Relaxed crystal structures

RuW17Se36 (Amm2), relaxed in HSE06+D3:
{"group": "Amm2", "cell": {"a": 12.511, "b": 9.668, "c": 16.917}, "sites": [["Ru", "2a", 0, 0, 0], ["W", "2a", 0, 0, 0.3175], ["W", "2a", 0, 0, 0.647], ["W", "2b", 0.5, 0, 0.0943], ["W", "2b", 0.5, 0, 0.4276], ["W", "2b", 0.5, 0, 0.7605], ["W", "4d", 0, 0.1635, 0.1523], ["W", "4d", 0, 0.1626, 0.8087], ["W", "4d", 0, 0.1675, 0.481], ["W", "4e", 0.5, 0.1664, 0.9276], ["W", "4e", 0.5, 0.167, 0.2609], ["W", "4e", 0.5, 0.1668, 0.5937], ["Se", "4c", 0.1341, 0, 0.4271], ["Se", "4c", 0.1353, 0, 0.755], ["Se", "4c", 0.1364, 0, 0.0999], ["Se", "4c", 0.3669, 0, 0.3167], ["Se", "4c", 0.3668, 0, 0.6493], ["Se", "4c", 0.3667, 0, 0.9835], ["Se", "8f", 0.1255, 0.1545, 0.9268], ["Se", "8f", 0.1324, 0.1694, 0.5919], ["Se", "8f", 0.1351, 0.1666, 0.2622], ["Se", "8f", 0.3664, 0.1671, 0.483], ["Se", "8f", 0.3667, 0.1663, 0.8167], ["Se", "8f", 0.3668, 0.167, 0.15]]}

RuW17Se36 (Amm2), no spin, relaxed in HSE06+D3:
{"group": "Amm2", "cell": {"a": 12.511, "b": 9.728, "c": 16.804}, "sites": [["Ru", "2a", 0, 0, 0], ["W", "2a", 0, 0, 0.3243], ["W", "2a", 0, 0, 0.6574], ["W", "2b", 0.5, 0, 0.213], ["W", "2b", 0.5, 0, 0.5465], ["W", "2b", 0.5, 0, 0.8802], ["W", "4d", 0, 0.1524, 0.4914], ["W", "4d", 0, 0.1707, 0.1581], ["W", "4d", 0, 0.171, 0.823], ["W", "4e", 0.5, 0.1665, 0.0465], ["W", "4e", 0.5, 0.1666, 0.3797], ["W", "4e", 0.5, 0.1669, 0.7133], ["Se", "4c", 0.126, 0, 0.8854], ["Se", "4c", 0.1325, 0, 0.2118], ["Se", "4c", 0.1399, 0, 0.5494], ["Se", "4c", 0.3668, 0, 0.3241], ["Se", "4c", 0.3671, 0, 0.658], ["Se", "4c", 0.3666, 0, 0.9913], ["Se", "8f", 0.1302, 0.1714, 0.0456], ["Se", "8f", 0.1333, 0.166, 0.3797], ["Se", "8f", 0.1347, 0.1653, 0.7135], ["Se", "8f", 0.3666, 0.1664, 0.8246], ["Se", "8f", 0.3666, 0.1667, 0.1576], ["Se", "8f", 0.3669, 0.1667, 0.4909]]}

MnW17Se36 (Amm2), relaxed in HSE06+D3:
{"group": "Amm2", "cell": {"a": 12.655, "b": 9.699, "c": 16.856}, "sites": [["Mn", "2a", 0, 0, 0], ["W", "2a", 0, 0, 0.3286], ["W", "2a", 0, 0, 0.6605], ["W", "2b", 0.5, 0, 0.106], ["W", "2b", 0.5, 0, 0.4394], ["W", "2b", 0.5, 0, 0.7726], ["W", "4d", 0, 0.1632, 0.4933], ["W", "4d", 0, 0.1654, 0.8233], ["W", "4d", 0, 0.1676, 0.1652], ["W", "4e", 0.5, 0.1669, 0.2726], ["W", "4e", 0.5, 0.1668, 0.6058], ["W", "4e", 0.5, 0.1666, 0.9393], ["Se", "4c", 0.1287, 0, 0.1068], ["Se", "4c", 0.133, 0, 0.7701], ["Se", "4c", 0.1339, 0, 0.4382], ["Se", "4c", 0.3685, 0, 0.3282], ["Se", "4c", 0.3683, 0, 0.6613], ["Se", "4c", 0.3682, 0, 0.995], ["Se", "8f", 0.1262, 0.1603, 0.9398], ["Se", "8f", 0.131, 0.1681, 0.6048], ["Se", "8f", 0.1343, 0.1662, 0.2738], ["Se", "8f", 0.3681, 0.1666, 0.1616], ["Se", "8f", 0.368, 0.1669, 0.4948], ["Se", "8f", 0.3681, 0.1665, 0.8284]]}

MnW17Se36 (Amm2), relaxed in r2SCAN+rVV10:
{"group": "Amm2", "cell": {"a": 13.128, "b": 9.888, "c": 17.184}, "sites": [["Mn", "2a", 0, 0, 0], ["W", "2a", 0, 0, 0.328], ["W", "2a", 0, 0, 0.6601], ["W", "2b", 0.5, 0, 0.1053], ["W", "2b", 0.5, 0, 0.4387], ["W", "2b", 0.5, 0, 0.7719], ["W", "4d", 0, 0.1635, 0.493], ["W", "4d", 0, 0.1655, 0.8229], ["W", "4d", 0, 0.1674, 0.1642], ["W", "4e", 0.5, 0.1668, 0.272], ["W", "4e", 0.5, 0.1668, 0.6052], ["W", "4e", 0.5, 0.1665, 0.9387], ["Se", "4c", 0.1235, 0, 0.1059], ["Se", "4c", 0.1281, 0, 0.7698], ["Se", "4c", 0.1286, 0, 0.4378], ["Se", "4c", 0.3734, 0, 0.3276], ["Se", "4c", 0.3733, 0, 0.6608], ["Se", "4c", 0.3732, 0, 0.9943], ["Se", "8f", 0.1205, 0.1595, 0.9396], ["Se", "8f", 0.1262, 0.168, 0.6044], ["Se", "8f", 0.129, 0.1661, 0.2731], ["Se", "8f", 0.3732, 0.1666, 0.1609], ["Se", "8f", 0.3731, 0.1668, 0.4942], ["Se", "8f", 0.3732, 0.1665, 0.8277]]}

HfW17Se36 (P-6m2), relaxed in HSE06+D3:
{"group": "P-6m2", "cell": {"a": 9.769, "c": 12.447}, "sites": [["Hf", "1a", 0, 0, 0], ["W", "1c", "1/3", "2/3", 0], ["W", "1e", "2/3", "1/3", 0], ["W", "3k", 0.1111, 0.8889, 0.5], ["W", "3k", 0.4445, 0.5555, 0.5], ["W", "3k", 0.7777, 0.2223, 0.5], ["W", "6l", 0.0012, 0.3376, 0], ["Se", "2g", 0, 0, 0.3664], ["Se", "2h", "1/3", "2/3", 0.3667], ["Se", "2i", "2/3", "1/3", 0.3664], ["Se", "6n", 0.1158, 0.8842, 0.1357], ["Se", "6n", 0.444, 0.556, 0.1343], ["Se", "6n", 0.7781, 0.2219, 0.1328], ["Se", "12o", 0.3334, 0.0001, 0.3667]]}

TiW17Se36 (P-6m2), relaxed in HSE06+D3:
{"group": "P-6m2", "cell": {"a": 9.741, "c": 12.424}, "sites": [["Ti", "1a", 0, 0, 0], ["W", "1c", "1/3", "2/3", 0], ["W", "1e", "2/3", "1/3", 0], ["W", "3k", 0.1111, 0.8889, 0.5], ["W", "3k", 0.4445, 0.5555, 0.5], ["W", "3k", 0.7778, 0.2222, 0.5], ["W", "6l", 0.0008, 0.3367, 0], ["Se", "2g", 0, 0, 0.366], ["Se", "2h", "1/3", "2/3", 0.3663], ["Se", "2i", "2/3", "1/3", 0.3661], ["Se", "6n", 0.1119, 0.8881, 0.1321], ["Se", "6n", 0.444, 0.556, 0.1347], ["Se", "6n", 0.7781, 0.2219, 0.1334], ["Se", "12o", 0.0001, 0.3332, 0.3661]]}

VW17Se36 (P-6m2), relaxed in HSE06+D3:
{"group": "P-6m2", "cell": {"a": 9.713, "c": 12.42}, "sites": [["V", "1a", 0, 0, 0], ["W", "1c", "1/3", "2/3", 0], ["W", "1e", "2/3", "1/3", 0], ["W", "3k", 0.1111, 0.8889, 0.5], ["W", "3k", 0.4445, 0.5555, 0.5], ["W", "3k", 0.7779, 0.2221, 0.5], ["W", "6l", 0, 0.3339, 0], ["Se", "2g", 0, 0, 0.3658], ["Se", "2h", "1/3", "2/3", 0.3659], ["Se", "2i", "2/3", "1/3", 0.3659], ["Se", "6n", 0.1085, 0.8915, 0.131], ["Se", "6n", 0.4443, 0.5557, 0.1343], ["Se", "6n", 0.7779, 0.2221, 0.1339], ["Se", "12o", 0.0001, 0.3332, 0.3657]]}

CrW17Se36 (P-6m2), relaxed in HSE06+D3:
{"group": "P-6m2", "cell": {"a": 9.709, "c": 12.655}, "sites": [["Cr", "1a", 0, 0, 0], ["W", "1c", "1/3", "2/3", 0], ["W", "1e", "2/3", "1/3", 0], ["W", "3k", 0.1111, 0.8889, 0.5], ["W", "3k", 0.4445, 0.5555, 0.5], ["W", "3k", 0.7779, 0.2221, 0.5], ["W", "6l", 0.0003, 0.3355, 0], ["Se", "2g", 0, 0, 0.3682], ["Se", "2h", "1/3", "2/3", 0.3683], ["Se", "2i", "2/3", "1/3", 0.3683], ["Se", "6n", 0.1088, 0.8912, 0.1283], ["Se", "6n", 0.444, 0.556, 0.1327], ["Se", "6n", 0.7779, 0.2221, 0.1317], ["Se", "12o", 0.0001, 0.3333, 0.3681]]}

W17MoSe36 (P-6m2), relaxed in HSE06+D3:
{"group": "P-6m2", "cell": {"a": 9.706, "c": 12.52}, "sites": [["W", "1a", 0, 0, 0], ["W", "1c", "1/3", "2/3", 0], ["W", "3k", 0.1111, 0.8889, 0.5], ["W", "3k", 0.4445, 0.5555, 0.5], ["W", "3k", 0.7778, 0.2222, 0.5], ["W", "6l", 0.3333, 0.0004, 0], ["Mo", "1e", "2/3", "1/3", 0], ["Se", "2g", 0, 0, 0.3667], ["Se", "2h", "1/3", "2/3", 0.3667], ["Se", "2i", "2/3", "1/3", 0.3667], ["Se", "6n", 0.1111, 0.8889, 0.1333], ["Se", "6n", 0.4446, 0.5554, 0.1331], ["Se", "6n", 0.7775, 0.2225, 0.133], ["Se", "12o", 0, 0.3333, 0.3667]]}
